Relaxed structures: P42/mnm TaO2(100) on Pbam Ca2SnO4(010)

4 cells of TaO2(100) on 3 of Ca2SnO4(010), with [01-1] along [100]; the film is strained by +0.6% and −0.9% in the plane and +0.2% along its normal. The learned potential PET-MAD placed the film on the substrate, for up to three pairs of terminations. DFT then relaxed up to 6 Å on each side of the interface, with the rest of the substrate held and the rest of the film rigid, and the same atoms of each slab alone.

The interface (24 Ca, 88 O, 12 Sn and 20 Ta atoms), relaxed in r2SCAN+rVV10:
144
Lattice="0 5.7479 0 -9.8038 0 0 0 0 44.8" pbc="T T F"
O -6.536 1.084 6.604
O -3.268 1.084 6.604
O 0 1.084 6.604
Sn -8.171 5.712 7.215
Sn -4.903 5.712 7.215
Sn -1.635 5.712 7.215
O -6.536 4.421 7.582
O -3.268 4.421 7.582
O 0 4.421 7.582
Ca -6.536 2.467 8.785
Ca -3.268 2.467 8.785
Ca 0 2.467 8.785
O -8.171 0.795 9.04
O -4.904 0.795 9.04
O -1.635 0.795 9.04
O -8.172 3.655 10.051
O -4.904 3.655 10.051
O -1.636 3.655 10.051
Ca -6.537 5.342 10.237
Ca -3.269 5.342 10.237
Ca -0.001 5.342 10.237
O -6.536 1.569 11.483
O -3.268 1.569 11.483
O 0 1.569 11.483
Sn -8.17 2.874 11.925
Sn -4.902 2.874 11.925
Sn -1.634 2.874 11.925
O -6.536 4.179 12.4
O -3.268 4.179 12.4
O 0 4.179 12.4
Ca -6.536 0.403 13.684
Ca -3.268 0.403 13.684
Ca 0 0.403 13.684
O -8.17 2.088 13.795
O -4.902 2.088 13.795
O -1.634 2.088 13.795
O -8.17 4.962 14.895
O -4.902 4.962 14.895
O -1.634 4.962 14.895
Ca -6.536 3.277 15.006
Ca -3.268 3.277 15.006
Ca 0 3.277 15.006
O -6.536 1.305 16.29
O -3.268 1.305 16.29
O 0 1.305 16.29
Sn -8.17 0 16.765
Sn -4.902 0 16.765
Sn -1.634 0 16.765
O -6.536 4.443 17.24
O -3.268 4.443 17.24
O 0 4.443 17.24
Ca -6.536 2.471 18.524
Ca -3.268 2.471 18.524
Ca 0 2.471 18.524
O -8.17 0.786 18.636
O -4.902 0.786 18.636
O -1.634 0.786 18.636
O -8.168 3.709 19.741
O -1.639 3.651 19.717
O -4.896 3.638 19.751
Ca -6.51 5.343 19.81
Ca -3.272 5.331 19.84
Ca -0.019 5.358 19.829
O -3.275 1.55 21.081
O -9.78 1.598 21.093
O -6.564 1.592 21.096
Sn -4.861 2.815 21.623
Sn -1.661 2.837 21.572
Sn -8.184 2.934 21.583
O -6.428 4.163 22.102
O -3.261 4.16 22.083
O -0.098 4.194 22.082
Ca -6.636 0.488 23.188
Ca -9.778 0.493 23.312
O -1.674 2.012 23.405
O -8.181 2.166 23.427
Ca -3.275 0.164 23.539
O -4.871 1.92 23.494
O -8.156 5.093 24.229
Ca -6.596 3.524 24.512
Ca -9.708 3.55 24.58
Ca -3.074 2.776 24.984
O -4.446 4.474 24.995
O -1.472 5.285 25.175
O -1.124 2.238 26.059
O -3.767 0.935 26.155
O -8.167 2.805 26.232
O -6.408 4.684 26.553
Ta -1.864 0.427 26.84
Ta -4.524 5.024 26.863
Ta -9.492 1.82 27.363
O -4.911 3.126 27.785
Ta -6.868 3.196 27.766
O -2.761 4.557 27.799
O -0.19 5.703 27.957
O -7.667 1.353 28.063
O -5.143 0.206 28.496
O -2.623 1.679 28.518
O -0.161 3.042 28.682
O -7.596 4.446 28.941
Ta -4.547 1.941 29.48
Ta -2.067 3.406 29.513
Ta -6.766 0.614 29.64
Ta -9.534 4.819 29.696
O -3.861 3.667 30.522
O -8.762 0.789 30.58
O -1.514 5.098 30.619
O -6.282 2.271 30.738
O -3.855 0.782 31.041
O -1.41 2.262 31.03
O -8.815 3.688 31.137
O -6.315 5.136 31.149
Ta -2.078 0.553 32.071
Ta -9.431 1.99 32.071
Ta -6.98 3.427 32.071
Ta -4.529 4.864 32.071
O -0.296 0.319 33.125
O -7.649 1.756 33.125
O -5.198 3.193 33.125
O -2.748 4.63 33.125
O -5.175 0.284 33.566
O -2.724 1.721 33.566
O -0.273 3.158 33.566
O -7.626 4.595 33.566
Ta -6.988 0.573 34.538
Ta -4.537 2.01 34.538
Ta -2.086 3.447 34.538
Ta -9.439 4.884 34.538
O -8.8 0.859 35.581
O -6.349 2.296 35.581
O -3.898 3.733 35.581
O -1.447 5.17 35.581
O -3.96 0.986 36.216
O -1.509 2.423 36.216
O -8.861 3.86 36.216
O -6.41 5.297 36.216
Ta -2.091 0.602 36.923
Ta -9.444 2.038 36.923
Ta -6.993 3.475 36.923
Ta -4.542 4.912 36.923
O -0.652 0.957 38.171
O -8.005 2.394 38.171
O -5.554 3.831 38.171
O -3.103 5.268 38.171

The strained slab of P42/mnm TaO2(100) alone (40 O and 20 Ta atoms), relaxed in r2SCAN+rVV10:
60
Lattice="0 5.7479 0 -9.8038 0 0 0 0 25.6" pbc="T T F"
O -3.44 0.188 6.672
O -1.103 1.531 6.662
O -8.542 3.228 6.931
O -6.057 4.622 6.891
Ta -9.541 1.85 7.917
Ta -4.397 4.885 7.898
Ta -7.025 3.462 8.018
Ta -2.09 0.577 8.139
O -7.579 1.599 8.632
O -0.171 0.081 8.728
O -5.136 3.067 8.671
O -2.667 4.423 8.762
O -5.137 0.253 9.233
O -0.273 3.056 9.3
O -2.783 1.783 9.371
O -7.627 4.581 9.38
Ta -6.907 0.607 10.358
Ta -4.663 1.946 10.374
Ta -1.982 3.477 10.423
Ta -9.505 4.784 10.406
O -8.787 0.817 11.307
O -3.881 3.683 11.324
O -6.402 2.314 11.354
O -1.444 5.187 11.378
O -3.889 0.805 11.802
O -1.458 2.232 11.833
O -6.322 5.136 11.817
O -8.771 3.703 11.855
Ta -2.096 0.561 12.845
Ta -9.449 1.998 12.845
Ta -6.998 3.435 12.845
Ta -4.547 4.872 12.845
O -0.315 0.327 13.898
O -7.668 1.764 13.898
O -5.217 3.201 13.898
O -2.766 4.638 13.898
O -5.194 0.292 14.339
O -2.743 1.729 14.339
O -0.292 3.166 14.339
O -7.645 4.603 14.339
Ta -7.007 0.581 15.312
Ta -4.556 2.018 15.312
Ta -2.105 3.455 15.312
Ta -9.458 4.892 15.312
O -8.819 0.867 16.355
O -6.368 2.304 16.355
O -3.917 3.741 16.355
O -1.466 5.178 16.355
O -3.978 0.995 16.989
O -1.527 2.432 16.989
O -8.88 3.869 16.989
O -6.429 5.305 16.989
Ta -2.11 0.61 17.696
Ta -9.463 2.047 17.696
Ta -7.012 3.484 17.696
Ta -4.561 4.921 17.696
O -0.67 0.965 18.945
O -8.023 2.402 18.945
O -5.572 3.839 18.945
O -3.121 5.276 18.945

The interface (24 Ca, 88 O, 12 Sn and 20 Ta atoms), relaxed in r2SCAN+rVV10:
144
Lattice="0 5.7479 0 -9.8038 0 0 0 0 44.8" pbc="T T F"
O -8.17 0.706 6.859
O -4.902 0.706 6.859
O -1.634 0.706 6.859
Ca -6.535 2.175 6.861
Ca -3.267 2.175 6.861
Ca 0.001 2.175 6.861
O -8.17 3.589 7.838
O -4.902 3.589 7.838
O -1.634 3.589 7.838
Ca -6.535 5.294 7.987
Ca -3.267 5.294 7.987
Ca 0 5.294 7.987
O -6.537 1.556 9.307
O -3.269 1.556 9.307
O -0.001 1.556 9.307
Sn -8.17 2.86 9.743
Sn -4.902 2.86 9.743
Sn -1.634 2.86 9.743
O -6.536 4.165 10.217
O -3.268 4.165 10.217
O 0 4.165 10.217
Ca -6.536 0.403 11.5
Ca -3.268 0.403 11.5
Ca 0 0.403 11.5
O -8.17 2.088 11.612
O -4.902 2.088 11.612
O -1.634 2.088 11.612
O -8.17 4.962 12.711
O -4.902 4.962 12.711
O -1.634 4.962 12.711
Ca -6.536 3.277 12.823
Ca -3.268 3.277 12.823
Ca 0 3.277 12.823
O -6.536 1.305 14.106
O -3.268 1.305 14.106
O 0 1.305 14.106
Sn -8.17 0 14.581
Sn -4.902 0 14.581
Sn -1.634 0 14.581
O -6.536 4.443 15.057
O -3.268 4.443 15.057
O 0 4.443 15.057
Ca -6.536 2.471 16.34
Ca -3.268 2.471 16.34
Ca 0 2.471 16.34
O -8.17 0.786 16.452
O -4.902 0.786 16.452
O -1.634 0.786 16.452
O -8.17 3.66 17.551
O -4.902 3.66 17.551
O -1.634 3.66 17.551
Ca -6.536 5.345 17.663
Ca -3.268 5.345 17.663
Ca 0 5.345 17.663
O -6.536 1.569 18.946
O -3.268 1.569 18.946
O 0 1.569 18.946
Sn -8.17 2.874 19.422
Sn -4.902 2.874 19.422
Sn -1.634 2.874 19.422
O -6.524 4.177 19.89
O -3.257 4.176 19.94
O -0.02 4.204 19.869
Ca -6.548 0.416 21.131
Ca -3.26 0.425 21.193
Ca -0.016 0.369 21.223
O -8.201 2.092 21.285
O -4.918 2.082 21.257
O -1.595 2.081 21.285
O -8.148 4.931 22.346
Ca -3.246 3.308 22.376
Ca -6.538 3.298 22.498
O -4.884 4.92 22.486
Ca -9.743 3.216 22.742
O -1.627 4.855 22.749
O -6.594 1.281 23.431
O -3.302 1.326 23.355
O -9.797 1.119 23.708
Sn -8.081 0.099 24.139
Sn -4.904 0.374 24.128
Sn -1.741 0.325 24.392
O -8.627 3.909 24.869
O -6.213 4.944 25.135
O -3.424 5.586 25.502
O -2.154 2.097 25.572
O -5.38 1.566 25.91
O -0.974 4.832 25.939
O -8.233 0.605 26.083
Ta -8.802 4.408 26.724
Ta -3.671 1.474 26.86
Ta -6.438 0.058 26.957
Ta -1.504 3.253 26.988
O -9.559 2.736 27.775
O -7.092 4.04 27.768
O -2.099 1.333 28.031
O -4.614 5.725 27.964
O -4.564 2.742 28.233
O -7.068 1.284 28.335
O -9.489 5.551 28.274
O -2.238 4.264 28.44
Ta -8.892 1.489 29.312
Ta -6.289 3 29.306
Ta -1.363 0.171 29.404
Ta -4.069 4.383 29.358
O -8.167 3.207 30.323
O -3.243 0.318 30.408
O -0.757 1.866 30.398
O -5.831 4.625 30.406
O -8.182 0.355 30.79
O -5.729 1.734 30.761
O -3.277 3.246 30.823
O -0.84 4.666 30.855
Ta -6.396 0.101 31.811
Ta -3.945 1.538 31.811
Ta -1.494 2.975 31.811
Ta -8.847 4.412 31.811
O -2.164 1.304 32.864
O -9.516 2.741 32.864
O -7.066 4.178 32.864
O -4.614 5.615 32.864
O -7.042 1.269 33.305
O -4.591 2.706 33.305
O -2.14 4.143 33.305
O -9.493 5.58 33.305
Ta -1.502 0.12 34.278
Ta -8.855 1.558 34.278
Ta -6.404 2.994 34.278
Ta -3.953 4.431 34.278
O -3.314 0.407 35.321
O -0.863 1.843 35.321
O -8.216 3.28 35.321
O -5.765 4.718 35.321
O -8.278 0.534 35.955
O -5.827 1.971 35.955
O -3.376 3.408 35.955
O -0.925 4.845 35.955
Ta -6.409 0.149 36.662
Ta -3.958 1.586 36.662
Ta -1.507 3.023 36.662
Ta -8.86 4.46 36.662
O -4.97 0.505 37.911
O -2.519 1.942 37.911
O -0.068 3.379 37.911
O -7.421 4.816 37.911

The interface (24 Ca, 88 O, 12 Sn and 20 Ta atoms), relaxed in r2SCAN+rVV10:
144
Lattice="0 5.7479 0 -9.8038 0 0 0 0 44.8" pbc="T T F"
O -8.172 3.879 6.521
O -4.905 3.879 6.521
O -1.637 3.879 6.521
Ca -6.538 5.237 6.757
Ca -3.27 5.237 6.757
Ca -0.002 5.237 6.757
O -6.536 1.515 7.826
O -3.268 1.515 7.826
O 0 1.515 7.826
Sn -8.17 2.851 8.256
Sn -4.902 2.851 8.256
Sn -1.634 2.851 8.256
O -6.537 4.139 8.837
O -3.268 4.139 8.837
O -0.001 4.139 8.837
Ca -9.803 0.41 10.078
Ca -6.535 0.41 10.078
Ca -3.267 0.41 10.078
O -8.17 2.075 10.138
O -4.902 2.075 10.138
O -1.634 2.075 10.138
O -8.171 4.96 11.255
O -4.903 4.96 11.255
O -1.635 4.96 11.255
Ca -6.536 3.277 11.351
Ca -3.268 3.277 11.351
Ca 0 3.277 11.351
O -6.536 1.305 12.635
O -3.268 1.305 12.635
O 0 1.305 12.635
Sn -8.17 0 13.11
Sn -4.902 0 13.11
Sn -1.634 0 13.11
O -6.536 4.443 13.585
O -3.268 4.443 13.585
O 0 4.443 13.585
Ca -6.536 2.471 14.869
Ca -3.268 2.471 14.869
Ca 0 2.471 14.869
O -8.17 0.786 14.98
O -4.902 0.786 14.98
O -1.634 0.786 14.98
O -8.17 3.66 16.08
O -4.902 3.66 16.08
O -1.634 3.66 16.08
Ca -6.536 5.345 16.192
Ca -3.268 5.345 16.192
Ca 0 5.345 16.192
O -6.536 1.569 17.475
O -3.268 1.569 17.475
O 0 1.569 17.475
Sn -8.17 2.874 17.95
Sn -4.902 2.874 17.95
Sn -1.634 2.874 17.95
O -6.536 4.179 18.425
O -3.268 4.179 18.425
O 0 4.179 18.425
Ca -6.565 0.387 19.619
Ca -3.242 0.404 19.649
Ca -9.801 0.43 19.826
O -8.137 2.109 19.845
O -4.921 2.078 19.813
O -1.646 2.095 19.801
O -4.912 5.008 20.787
O -1.683 4.945 20.915
Ca -3.285 3.269 20.987
Ca -0.016 3.308 21.004
Ca -6.504 3.3 21.093
O -8.121 5.027 21.056
O -0.163 1.315 22.205
O -3.219 1.292 22.307
Sn -4.835 0.052 22.613
O -5.916 1.723 22.776
Sn -1.644 5.698 22.819
Sn -8.26 5.708 23.009
O -0.137 4.269 23.213
O -3.369 4.439 23.22
O -6.341 4.585 23.198
Ca -9.744 2.314 24.354
Ca -3.147 2.446 24.396
O -1.66 0.905 24.568
Ca -6.078 2.998 24.633
O -4.722 1.327 25.748
O -7.889 2.772 25.787
O -1.882 3.48 26.098
O -4.733 4.225 26.235
O -7.185 0.077 26.414
O -0.087 1.47 26.701
Ta -5.344 0.185 27.013
Ta -8.006 1.589 27.187
Ta -3.093 4.363 27.419
Ta -0.826 2.942 27.666
O -6.247 1.79 28.191
O -1.341 4.835 28.321
O -3.818 0.3 28.378
O -8.788 3.246 28.358
O -3.823 3.151 28.704
O -8.695 0.468 28.826
O -6.295 4.64 28.767
O -1.518 1.776 28.978
Ta -5.643 2.968 29.731
Ta -8.073 4.511 29.763
Ta -0.579 0.062 29.862
Ta -3.335 1.54 29.902
O -5.159 1.301 30.821
O -7.4 2.746 30.795
O -0.04 4.127 30.846
O -2.48 5.613 30.833
O -4.941 4.172 31.221
O -0.096 1.321 31.294
O -2.558 2.7 31.302
O -7.45 5.567 31.33
Ta -5.64 0.109 32.278
Ta -8.091 1.546 32.278
Ta -0.738 2.983 32.278
Ta -3.189 4.42 32.278
O -3.859 0.344 33.332
O -6.31 1.781 33.332
O -8.761 3.218 33.332
O -1.408 4.655 33.332
O -8.738 0.379 33.773
O -1.385 1.816 33.773
O -3.836 3.252 33.773
O -6.287 4.689 33.773
Ta -0.747 0.09 34.746
Ta -3.198 1.527 34.746
Ta -5.649 2.964 34.746
Ta -8.1 4.401 34.746
O -5.01 1.241 35.788
O -7.46 2.678 35.788
O -0.108 4.115 35.788
O -2.559 5.552 35.788
O -0.169 1.113 36.423
O -2.62 2.55 36.423
O -5.071 3.987 36.423
O -7.522 5.424 36.423
Ta -5.654 0.061 37.13
Ta -8.105 1.498 37.13
Ta -0.752 2.935 37.13
Ta -3.203 4.372 37.13
O -6.665 1.142 38.379
O -9.116 2.579 38.379
O -1.763 4.016 38.379
O -4.214 5.453 38.379
